Relaxed structures: amorphous Ti49Zr42Nb9 oxide

A learned potential made each cell by melting and quenching, and DFT then relaxed it at 0 K.

A cell of the glass, with its volume free (Nb2O65Ti16Zr14), relaxed in r2SCAN+rVV10:
97
Lattice="10.4075 0 0 0 10.4075 0 0 0 10.4075" pbc="T T T"
Zr 9.176 8.662 0.102
O 5.433 2.169 0.332
O 7.159 9.688 0.303
Zr 7.323 2.813 0.648
Ti 10.179 4.623 0.627
O 7.268 4.995 0.561
O 2.193 6.629 0.775
O 2.321 9.892 0.766
Ti 3.047 4.968 0.863
O 9.696 0.095 0.952
Zr 3.73 1.053 1.009
O 1.457 1.791 1.16
Ti 6.294 6.481 1.271
O 9.261 3.354 1.479
O 7.98 7.71 1.553
O 0.188 8.363 1.783
Ti 0.799 10.406 1.811
O 3.536 3.308 1.875
O 9.822 5.932 1.853
O 4.587 5.64 1.987
O 7.385 1.327 2.229
O 4.937 10.389 2.234
O 1.191 4.342 2.313
Zr 6.817 9.595 2.317
Ti 1.642 7.204 2.478
O 6.449 3.686 2.553
O 5.731 7.838 2.596
O 2.947 8.297 2.723
Ti 1.899 2.748 2.949
O 2.829 1 3.036
Ti 9.157 7.511 3.089
Ti 4.826 4.053 3.218
Zr 9.862 4.539 3.57
O 0.443 10.186 3.665
O 2.534 6.098 3.8
O 8.217 8.906 3.811
O 5.09 2.242 3.877
O 0.322 2.446 3.923
Nb 7.084 2.152 3.984
O 8.319 6.088 3.953
O 0.327 7.071 4.042
Zr 4.285 7.25 3.98
Ti 4.344 0.473 4.085
O 8.327 3.516 4.239
O 6.19 0.034 4.393
O 2.859 3.383 4.473
O 5.356 5.358 4.476
O 8.419 0.95 4.753
Ti 10.262 0.852 4.919
O 3.727 9.217 4.903
O 0.473 4.774 5.342
O 5.919 7.751 5.385
Ti 1.505 6.553 5.518
Zr 7.038 5.994 5.617
O 3.708 1.079 5.814
Zr 7.453 9.456 5.79
O 6.538 2.912 5.853
O 3.312 6.804 6
O 1.341 1.004 6.108
Ti 2.691 2.628 6.135
O 1.212 8.422 6.058
Ti 2.483 9.865 6.143
O 8.329 7.642 6.342
O 9.623 10.025 6.485
O 8.237 5.001 6.992
O 7.419 0.605 7.146
O 9.15 2.466 7.148
O 3.897 3.541 7.05
O 0.587 6.303 7.25
Zr 10.169 4.374 7.31
Zr 4.654 7.572 7.346
Ti 7.204 2.495 7.388
O 6.007 6.08 7.48
Zr 9.983 8.118 7.487
O 1.392 3.168 7.7
O 6.095 9.039 7.676
O 3.128 9.352 7.723
Ti 9.25 0.773 8.097
O 5.533 1.512 8.145
O 8.689 9.486 8.692
O 6.662 3.704 8.827
Zr 4.644 3.183 8.86
O 0.351 1.042 9.039
Zr 7.456 5.689 8.964
O 3.7 7.142 8.968
Nb 6.311 10.369 9.038
O 8.92 7.058 9.165
O 0.673 8.529 9.245
O 9.426 4.457 9.316
O 7.88 1.487 9.411
O 3.127 1.87 9.472
Ti 1.433 2.409 9.511
Zr 2.633 8.615 9.628
O 4.106 4.787 9.925
O 4.634 10.028 9.874
O 6.161 7.046 10.069
O 1.462 4.134 10.253

A cell of the glass, with its volume free (Nb4O68Ti16Zr13), relaxed in r2SCAN+rVV10:
101
Lattice="10.4574 0 0 0 10.4574 0 0 0 10.4574" pbc="T T T"
O 4.015 1.109 0.267
Ti 4.039 8.214 0.48
Nb 2.159 0.877 0.61
O 5.577 9.334 0.563
O 9.024 9.423 0.737
Zr 6.051 0.872 1.02
Ti 6.899 5.941 0.97
O 2.786 6.932 1.013
O 7.944 1.605 1.054
O 5.507 2.836 1.21
O 5.217 6.79 1.185
O 10.414 1.403 1.395
O 3.547 4.304 1.633
O 8.394 6.705 1.748
O 0.228 7.426 1.65
O 1.415 9.91 1.748
Ti 10.145 5.525 1.758
O 2.303 1.849 2.281
O 8.929 4.13 2.283
O 3.665 8.895 2.303
Ti 8.983 2.313 2.407
Ti 4.002 5.923 2.37
Ti 1.828 8.058 2.365
O 6.284 5.065 2.492
O 1.047 4.514 2.745
O 5.689 0.464 2.947
Ti 0.426 0.324 3.183
O 9.232 10.121 3.192
Ti 2.8 3.315 3.252
O 6.946 8.531 3.3
O 2.432 6.716 3.451
Zr 8.833 8.161 3.451
O 7.526 2.471 3.597
O 9.811 6.165 3.797
Zr 5.113 9.03 3.753
O 10.096 1.919 3.923
O 4.882 6.942 3.906
O 0.757 8.755 3.908
Zr 7.502 4.601 4.009
O 3.726 4.856 4.079
O 3.915 2.277 4.333
O 1.859 0.518 4.604
Nb 0.473 4.841 4.608
Zr 5.893 1.73 4.66
O 1.752 3.342 4.871
O 7.409 6.272 5.065
Ti 3.612 6.413 5.079
O 3.15 8.392 5.219
O 6.196 3.792 5.332
O 9.368 3.982 5.267
O 4.925 10.232 5.398
O 8.644 8.331 5.537
Ti 1.564 9.406 5.466
O 10.153 -0.001 5.792
O 7.443 0.997 5.829
O 1.417 5.947 5.832
Zr 9.355 1.91 5.958
Zr 2.793 1.854 6.106
O 5.477 7.762 6.417
O 5.091 1.967 6.623
Ti 7.289 7.052 6.662
O 4.158 5.49 6.763
Ti 4.282 9.093 6.83
O 0.687 2.206 6.938
O 0.645 8.515 6.917
Nb 9.214 9.338 7.073
O 2.531 10.317 7.065
Zr 5.572 3.94 7.381
O 6.913 5.551 7.6
O 2.997 3.04 7.679
O 7.595 3.035 7.71
Zr 0.606 6.519 7.704
O 7.361 9.045 7.687
O 8.833 0.782 7.829
Zr 6.635 0.994 7.781
O 9.113 7.227 7.849
O 2.882 7.805 7.753
O 10.1 4.684 7.875
O 5.108 10.02 8.155
Ti 3.66 6.204 8.387
Zr 1.16 3.316 8.576
O 2.054 5.319 8.631
Ti 1.555 9.316 8.684
Ti 8.567 4.128 8.898
O 9.981 9.431 8.938
O 5.487 2.472 9.015
O 4.614 4.826 9.32
O 4.81 7.617 9.284
O 0.963 7.641 9.392
Ti 6.33 8.803 9.359
O 1.055 0.729 9.464
O 9.655 2.808 9.534
O 7.128 0.222 9.669
O 7.383 7.456 9.976
Zr 9.294 0.67 10.102
O 2.769 9.448 10.088
O 7.398 4.669 10.214
O 2.287 2.856 10.295
Zr 9.463 7.757 10.284
Nb 4.27 3.193 10.362
O 9.98 5.537 10.452

A cell of the glass, with its volume free (Nb2O65Ti16Zr14), relaxed in r2SCAN+rVV10:
97
Lattice="10.4808 0 0 0 10.4808 0 0 0 10.4808" pbc="T T T"
O 4.569 4.44 0.049
O 6.816 7.763 0.417
O 1.431 8.184 0.523
O 0.299 0.029 0.578
Zr 9.099 1.081 0.66
O 1.84 5.601 0.793
Zr 2.033 1.21 0.923
O 0.296 2.615 0.854
O 8.146 2.879 0.876
O 9.564 7.6 0.85
Zr 6.243 3.763 1.226
O 3.689 10.438 1.197
O 4.073 7.569 1.253
O 9.905 5.279 1.396
Zr 8.038 6.261 1.39
Ti 0.724 6.798 1.553
O 5.791 5.843 1.816
Ti 7.242 9.11 1.762
O 7.961 0.289 2.225
O 2.681 2.738 2.276
O 5.659 9.255 2.475
Zr 9.515 3.68 2.631
O 7.715 4.636 2.56
O 5.303 3.034 2.772
Ti 4.612 6.814 2.934
O 2.122 0.321 3.02
O 7.866 7.815 2.975
O 10.035 1.735 3.126
Ti 4.045 10.164 3.057
O 3.495 5.529 3.294
O 0.947 4.467 3.374
O 0.623 7.098 3.484
Ti 2.685 3.81 3.615
O 10.086 9.836 3.653
Ti 8.527 0.726 4.064
O 4.886 0.846 4.071
O 7.656 2.297 4.054
O 3.672 8.561 4.097
Ti 0.934 0.912 4.246
O 5.852 6.836 4.382
O 9.343 4.579 4.537
Nb 5.723 2.753 4.605
Ti 0.378 8.629 4.688
O 7.287 9.931 4.81
O 1.751 2.402 4.938
Ti 0.481 5.599 4.885
Ti 7.269 7.917 4.874
O 3.992 3.42 5.123
O 6.543 4.359 5.381
O 1.446 10.009 5.504
O 9.6 0.936 5.62
O 9.244 8.305 5.565
O 1.943 4.994 5.722
O 0.934 7.257 6.016
Ti 3.954 8.511 5.967
Ti 8.336 4.405 6.141
O 7.719 6.571 6.145
O 6.092 1.812 6.231
Ti 6.117 0.022 6.265
O 5.852 8.438 6.253
O 3.893 6.67 6.378
O 4.197 10.303 6.494
Zr 2.527 3.278 6.727
O 9.904 5.44 6.696
Zr 5.767 5.895 6.749
O 8.776 2.941 7.109
Ti 9.648 7.222 7.099
Ti 9.774 1.195 7.437
O 1.001 1.905 7.406
Zr 2.308 0.171 7.541
O 2.713 8.625 7.452
O 7.248 10.332 7.632
O 4.487 4.373 7.735
Zr 2.236 6.504 7.661
O 3.566 1.915 7.819
O 7.283 4.693 7.789
O 0.005 10.09 8.068
O 1.862 4.54 8.307
O 6.015 6.917 8.484
O 0.562 7.305 8.534
O 8.705 7.893 8.514
Zr 6.909 8.819 8.952
Ti 4.423 3.151 9.109
Nb 8.105 3.549 9.093
O 8.904 1.682 9.155
O 3.407 6.907 9.298
O 9.708 4.336 9.356
O 5.06 9.308 9.422
O 2.304 10.465 9.518
O 6.129 2.694 9.651
Zr 10.271 8.821 9.809
O 2.689 2.687 10.117
Zr 1.135 4.116 10.208
O 7.239 5.123 10.333
Zr 5.145 6.366 10.293
Zr 3.338 8.849 10.26
O 8.23 9.791 10.371

A cell of the glass, with its volume free (Nb4O66Ti15Zr13), relaxed in r2SCAN+rVV10:
98
Lattice="10.4915 0 0 0 10.4915 0 0 0 10.4915" pbc="T T T"
O 4.036 2.555 0.054
Zr 8.072 4.969 0.066
O 9.543 6.312 0.415
O 3.97 7.105 0.438
O 1.757 4.625 0.641
Zr 9.839 8.321 0.62
O 3.311 10.09 0.622
O 6.529 6.256 0.682
O 9.209 1.418 0.96
O 1.696 1.972 1.029
Zr 7.033 10.132 0.996
Ti 5.796 2.656 1.09
O 9.707 3.913 1.139
O 4.675 4.449 1.516
Nb 4.01 8.639 1.531
O 7.236 3.78 1.632
O 0.572 9.624 1.589
Zr 2.992 3.404 2.029
Zr 0.311 5.418 2.104
O 8.331 8.843 2.075
O 6.966 1.337 2.261
O 5.661 9.155 2.281
Ti 5.945 5.479 2.418
O 4.661 2.197 2.578
Zr 8.839 2.58 2.582
O 10.415 7.354 2.56
O 2.625 8.153 2.686
O 7.847 6.073 2.761
O 2.183 5.249 2.979
O 4.774 6.606 3.11
Nb 0.95 9.165 3.352
O 10.258 4.025 3.556
Nb 8.417 7.562 3.643
O 9.959 1.227 3.652
O 1.99 0.061 3.864
O 2.299 2.789 3.908
O 6.077 4.299 3.911
Ti 6.074 1.524 3.951
O 4.703 0.176 4.083
Zr 3.107 6.471 4.39
O 7.734 2.381 4.479
O 9.775 9.117 4.522
O 7.112 0.007 4.701
O 9.454 6.521 4.791
O 1.504 7.795 4.868
O 6.995 7.865 4.893
O 4.065 8.283 4.886
Ti 5.643 9.235 4.866
Zr 3.154 1.265 5.025
Ti 0.891 3.554 5.04
Zr 8.96 0.778 5.201
O 5.019 2.272 5.358
O 4.097 4.864 5.42
Ti 5.697 4.053 5.597
O 1.549 5.033 5.75
O 9.823 2.938 6.093
Zr 10.403 7.576 6.209
O 1.799 2.298 6.298
O 7.059 5.276 6.306
O 5.039 9.736 6.527
O 2.482 10.429 6.491
O 3.353 6.755 6.595
Ti 3.278 8.672 6.613
O 10.191 0.109 6.715
O 8.738 8.469 7.107
Zr 8.673 4.124 7.201
O 9.431 6.017 7.233
Ti 7.574 6.911 7.165
O 6.953 2.859 7.279
Ti 3.137 5.08 7.267
O 1.503 8.171 7.415
Ti 1.135 1.055 7.562
O 4.376 3.574 7.629
O 6.169 7.901 7.789
O 7.207 0.051 8.018
Ti 5.547 9.848 8.369
Ti 8.996 9.988 8.406
O 1.733 5.275 8.454
O 3.726 8.637 8.467
O 4.519 0.896 8.569
Nb 5.624 2.551 8.584
O 9.892 1.096 8.811
O 7.393 6.018 8.809
O 4.091 5.716 8.878
O 1.896 0.024 8.995
O 1.632 2.347 8.97
O 9.111 3.754 9.129
Ti 1.823 8.699 9.106
O 10.427 8.909 9.196
Zr 5.566 6.961 9.543
O 6.25 3.781 9.833
Ti 2.507 5.844 9.998
O 8.328 9.421 10.101
Ti 2.782 1.295 10.181
Zr 10.406 2.469 10.245
O 5.728 9.031 10.152
O 6.32 1.317 10.355
O 1.524 7.373 10.407

A cell of the glass, with its volume free (Nb2O65Ti16Zr14), relaxed in r2SCAN+rVV10:
97
Lattice="10.4285 0 0 0 10.4285 0 0 0 10.4285" pbc="T T T"
O 6.791 2.766 0.055
Zr 2.809 6.954 0.124
Ti 0.707 2.272 0.283
Zr 4.797 9.98 0.437
Zr 4.568 3.444 0.493
O 5.907 5.058 0.595
O 4.714 7.776 0.822
O 2.442 2.95 0.887
O 1.386 0.685 1.149
O 1.444 7.866 1.352
O 3.6 5.501 1.542
O 8.479 0.75 1.628
O 8.359 4.788 1.707
Zr 7.986 9.105 1.749
Ti 5.446 6.433 1.79
O 7.162 7.159 1.859
O 3.677 0.008 2.017
O 0.029 2.664 2.178
O 6.124 9.813 2.205
Ti 2.758 1.471 2.261
O 4.649 2.439 2.269
O 9.485 7.872 2.376
Ti 8.627 6.164 2.779
O 0.08 5.752 3.099
Ti 8.939 1.778 3.153
Ti 0.773 7.712 3.172
O 5.442 4.711 3.323
Ti 0.369 3.991 3.428
O 2.311 3.839 3.478
Ti 3.411 5.302 3.555
O 4.91 7.047 3.646
O 1.773 9.232 3.591
O 6.971 1.594 3.794
O 2.333 6.757 3.821
Ti 5.543 2.883 3.895
O 7.796 9.072 3.938
O 9.84 0.593 3.988
O 2.021 1.279 3.952
O 9.003 3.475 3.989
Ti 6.369 10.236 4.064
O 7.974 5.924 4.45
O 4.709 9.917 4.569
Zr 3.455 8.408 4.662
O 10.286 8.251 4.768
O 4.226 2.442 4.9
Ti 0.828 10.178 5.043
Zr 5.965 5.867 5.119
Ti 2.22 2.626 5.327
O 0.656 3.732 5.259
O 3.887 5.196 5.333
O 6.603 3.804 5.61
Zr 8.61 8.534 5.9
O 2.109 9.197 6.035
Zr 8.93 3.877 6.064
O 6.803 7.421 6.119
O 6.951 10.205 6.103
O 1.237 1.317 6.215
O 9.1 2.105 6.421
O 4.176 7.754 6.465
O 9.815 10.018 6.474
O 1.757 6.284 6.889
O 2.922 3.288 6.983
O 5.512 5.484 7.196
Ti 6.037 3.61 7.446
Zr 3.406 5.303 7.451
O 9.548 7.205 7.458
O 5.641 1.784 7.603
O 10.203 4.393 7.581
O 3.341 0.461 7.659
Zr 10.294 1.088 7.819
Nb 6.592 0.167 7.895
Zr 5.848 7.485 7.93
Zr 2.862 8.893 7.926
O 7.621 4.004 8.056
O 7.618 8.774 8.065
Nb 0.552 5.883 8.307
O 8.175 1.073 8.43
Ti 3.317 1.992 8.432
O 1.05 9.912 8.425
O 5.128 9.347 8.53
O 4.515 3.801 8.82
O 3.939 6.943 8.785
O 1.489 2.151 8.957
Ti 8.694 7.547 9.091
O 1.308 7.637 9.203
O 2.071 5.204 9.305
O 7.133 6.557 9.28
O 9.545 5.966 9.774
O 10.03 0.787 9.973
O 4.256 1.473 10.066
O 2.984 9.203 10.071
O 9.355 3.068 10.218
Zr 7.886 4.617 10.203
O 6.773 10.421 10.167
Ti 8.098 1.465 10.311
O 9.196 8.753 10.41
Zr 0.829 9.469 10.372

A cell of the glass, with its volume free (Nb4O68Ti16Zr13), relaxed in r2SCAN+rVV10:
101
Lattice="10.7164 0 0 0 10.7164 0 0 0 10.7164" pbc="T T T"
O 2.52 6.622 0.016
O 0.722 8.581 0.114
Zr 0.503 1.793 0.153
O 2.362 2.859 0.267
O 8.41 4.983 0.396
Zr 7.247 6.655 0.402
O 5.166 7.763 0.5
Ti 0.22 6.873 0.646
Nb 3.616 1.347 0.703
O 5.624 0.941 0.804
Zr 5.996 9.614 1.082
O 3.611 10.184 1.081
O 10.568 10.537 1.06
Ti 1.73 9.787 1.212
O 8.039 10.488 1.201
Ti 8.367 3.475 1.32
O 3.559 4.813 1.292
Ti 3.901 6.73 1.347
O 0.73 5.156 1.412
O 9.798 2.133 1.571
O 6.544 3.154 1.61
O 5.862 5.665 1.717
O 1.865 1.074 1.769
O 2.574 8.123 1.842
O 7.442 8.026 1.964
Ti 5.058 4.14 2.237
Ti 9.217 0.438 2.387
O 3.968 2.266 2.411
O 10.163 7.052 2.442
O 9.082 4.196 2.851
O 5.289 9.468 2.953
Ti 10.456 5.289 3.092
O 1.635 9.923 3.224
O 4.019 6.78 3.259
O 9.745 9.663 3.402
Ti 2.565 1.24 3.59
Zr 3.34 8.772 3.639
O 8.244 1.309 3.69
Zr 8.463 7.914 3.692
O 0.847 1.541 4.144
O 4.977 4.339 4.126
O 1.075 4.825 4.305
O 3.673 0.039 4.414
O 6.938 6.612 4.521
O 9.302 5.988 4.622
O 7.43 9.339 4.614
O 1.664 7.757 4.703
Ti 0.457 9.266 4.673
O 2.95 2.578 5.025
Zr 4.926 6.397 5.031
Zr 5.753 10.145 4.973
O 5.959 1.508 5.281
Ti 8.144 2.066 5.314
O 4.601 8.344 5.291
Ti 4.764 2.924 5.389
O 9.757 3.013 5.366
O 7.284 3.761 5.458
O 9.771 8.282 5.508
Nb 0.879 2.785 5.627
Ti 1.531 6.084 5.677
Nb 7.867 5.464 5.813
O 0.911 10.112 6.105
O 3.223 5.915 6.151
O 6.115 5.813 6.705
O 8.454 1.034 6.761
O 1.038 4.422 6.773
O 4.804 3.48 7.041
O 0.817 1.806 7.137
O 5.718 9.95 7.071
O 0.739 6.853 7.224
O 8.995 5.95 7.332
Ti 9.509 7.904 7.256
O 7.771 8.2 7.371
O 3.182 0.598 7.511
O 8.934 3.401 8.023
Zr 1.228 10.628 8.08
Nb 4.829 0.476 8.264
Zr 10.463 4.722 8.259
O 4.326 7.115 8.334
Zr 4.987 5.081 8.396
O 2.245 8.97 8.414
Ti 8.548 1.753 8.489
Zr 6.075 8.274 8.505
O 10.152 9.135 8.476
O 6.615 1.46 8.633
Zr 2.313 7.094 8.683
O 2.989 4.867 9.003
O 6.546 6.391 9.25
O 10.009 0.793 9.326
O 4.975 9.835 9.508
O 0.533 6.017 9.635
O 4.331 1.822 9.677
O 0.394 3.543 9.791
O 5.686 3.995 9.912
O 1.866 0.375 10.131
O 7.32 8.867 10.09
Ti 6.253 2.348 10.337
O 8.095 2.378 10.367
Zr 9.405 9.434 10.396
Ti 2.022 4.63 10.594
O 9.27 7.394 10.701
